Relaxed surfaces of Bi2Te3 (Fddd)

Miller indices refer to the conventional cell with roughly a = 8.9 Å, b = 12.6 Å, c = 26.8 Å. A slab's termination, or an adsorbate's site, needn't be the most stable one. Unless it was free, the lattice is the bulk crystal's, which may come from another functional.

A (010) slab (16 Bi and 24 Te atoms), relaxed in r2SCAN:
40
Lattice="8.9421 0 0 -4.471 13.4068 0 0 0 23.9359" pbc="T T F"
Te 1.133 7.807 7.124
Te 1.103 12.304 7.124
Te 5.521 7.781 7.202
Te -3.286 12.329 7.202
Te 1.107 3.297 7.297
Te 5.599 3.406 7.297
Bi 3.248 9.771 7.329
Bi -1.012 10.339 7.329
Bi 3.46 1.137 7.496
Bi 3.246 5.566 7.496
Bi 1.035 3.139 10.203
Bi 5.672 3.565 10.203
Bi 5.636 7.929 10.299
Te 3.335 10 10.295
Te -1.099 10.11 10.295
Bi -3.4 12.181 10.299
Te 3.354 1.072 10.424
Te 7.786 1.114 10.43
Te -1.079 5.589 10.43
Te 3.353 5.631 10.424
Te 1.118 7.776 13.512
Te 5.55 7.817 13.505
Te -3.315 12.293 13.505
Te 1.117 12.334 13.512
Bi 7.871 1.225 13.636
Te 5.57 3.297 13.641
Te 1.136 3.407 13.641
Bi -1.165 5.478 13.636
Bi -1.201 9.842 13.733
Bi 3.436 10.268 13.733
Bi 1.225 7.84 16.44
Bi 1.011 12.27 16.44
Bi 5.483 3.068 16.606
Bi 1.223 3.636 16.606
Te -1.128 10.001 16.639
Te 3.364 10.109 16.639
Te 7.757 1.078 16.734
Te -1.05 5.625 16.734
Te 3.368 1.103 16.812
Te 3.338 5.6 16.812

A (111) slab (16 Bi and 24 Te atoms), relaxed in r2SCAN:
40
Lattice="7.7245 0 0 -2.5879 13.8937 0 0 0 29.0808" pbc="T T F"
Te 3.219 4.991 7.268
Te 3.2 9.252 8.414
Bi 4.376 2.671 8.488
Te -0.63 11.379 8.983
Te 3.259 13.449 9.534
Bi 4.22 6.589 9.553
Te 2.007 1.827 10.099
Bi 0.805 9.069 10.18
Te 5.827 3.957 10.645
Bi 4.581 10.769 10.716
Bi 0.629 13.116 11.227
Te 1.956 6.079 11.339
Bi 6.965 1.036 11.835
Te 5.828 8.226 11.979
Bi 3.293 3.346 12.548
Te 1.919 10.417 12.504
Te -1.903 12.59 13.061
Bi 3.414 7.645 13.582
Te 4.592 0.805 13.662
Te 0.691 3.025 14.215
Te 4.524 5.129 14.866
Te 0.622 7.348 15.419
Bi 1.801 0.509 15.499
Te 4.53 9.456 16.02
Bi 1.922 4.807 16.533
Te 0.708 11.63 16.576
Te 4.523 13.821 17.101
Bi 5.974 7.117 17.246
Te 3.259 2.074 17.742
Bi 1.998 8.931 17.854
Te -0.612 4.196 18.436
Bi -1.954 11.278 18.364
Bi 1.822 12.978 18.901
Te 3.208 6.326 18.982
Bi 0.995 1.564 19.528
Te -0.632 8.598 19.547
Te 3.257 10.667 20.098
Bi 0.839 5.482 20.593
Te -0.573 12.795 20.667
Te 1.996 3.162 21.813

A (131) slab (24 Bi and 36 Te atoms), relaxed in r2SCAN:
60
Lattice="14.1326 0 0 4.2434 14.198 0 0 0 26.0761" pbc="T T F"
Te 12.702 2.828 7.289
Te 2.762 1.623 7.91
Bi 10.112 1.542 8.075
Te 7.152 8.028 8.275
Te 6.986 0.255 8.399
Bi 14.08 0.417 8.718
Te 11.31 6.804 8.797
Te 15.492 13.253 8.9
Bi 4.647 6.821 8.963
Bi 8.422 13.46 9.281
Te 15.471 5.541 9.418
Bi 8.555 5.767 9.582
Te 5.657 11.978 9.803
Bi 12.494 12.263 9.754
Te 5.619 4.288 10.007
Bi 12.574 4.272 10.021
Te 9.896 10.741 10.397
Bi 2.613 3.097 10.453
Te 9.901 2.889 10.682
Te 14.204 9.399 10.965
Te 14.084 1.714 11.338
Bi 11.586 8.099 11.461
Te 4.226 8.18 11.585
Te 4.252 0.454 11.945
Bi 15.603 6.921 12.25
Te 8.463 6.971 12.263
Bi 5.751 13.185 12.44
Te 12.716 13.417 12.48
Te 12.709 5.649 12.878
Bi 5.518 5.68 12.947
Bi 10.029 12.094 13.129
Te 16.971 12.126 13.198
Te 2.831 4.357 13.596
Bi 9.796 4.589 13.636
Te 7.084 10.803 13.813
Bi 14.076 10.853 13.826
Te 7.052 3.123 14.131
Te 11.321 9.595 14.491
Bi 3.961 9.675 14.615
Te 11.352 1.862 14.738
Te 15.476 8.375 15.111
Te 1.403 0.687 15.395
Bi 8.691 0.48 15.623
Te 5.651 7.033 15.679
Te 9.928 13.486 16.069
Bi 17.106 13.502 16.055
Bi 3.054 5.511 16.322
Te 9.89 5.797 16.273
Bi 6.992 12.008 16.494
Te 14.208 12.233 16.658
Bi 7.125 4.315 16.795
Bi 10.901 10.953 17.113
Te 14.188 4.521 17.176
Te 4.237 10.97 17.279
Bi 11.357 3.159 17.358
Te 4.317 3.321 17.677
Te 8.395 9.746 17.801
Bi 1.191 2.035 18.001
Te 8.542 1.953 18.166
Te 12.735 0.748 18.787

A (001) slab (8 Bi and 12 Te atoms), relaxed in r2SCAN:
20
Lattice="7.7245 0 0 -2.5488 7.2919 0 0 0 25.6503" pbc="T T F"
Te 1.915 0.013 7.249
Te 4.535 3.633 7.249
Bi -0.637 1.823 7.567
Bi 3.225 1.823 9.156
Te 5.793 0.008 9.469
Te 0.657 3.638 9.469
Bi -1.912 5.469 9.516
Te 4.511 3.667 11.714
Te -0.61 7.271 11.714
Bi -0.637 1.823 11.85
Bi -1.912 5.469 13.8
Te 5.785 0.021 13.937
Te 0.665 3.625 13.937
Bi -0.637 1.823 16.134
Te 4.518 3.653 16.181
Te -0.617 7.284 16.181
Bi 1.951 5.469 16.494
Bi -1.912 5.469 18.083
Te 0.641 3.659 18.401
Te 3.26 7.279 18.401
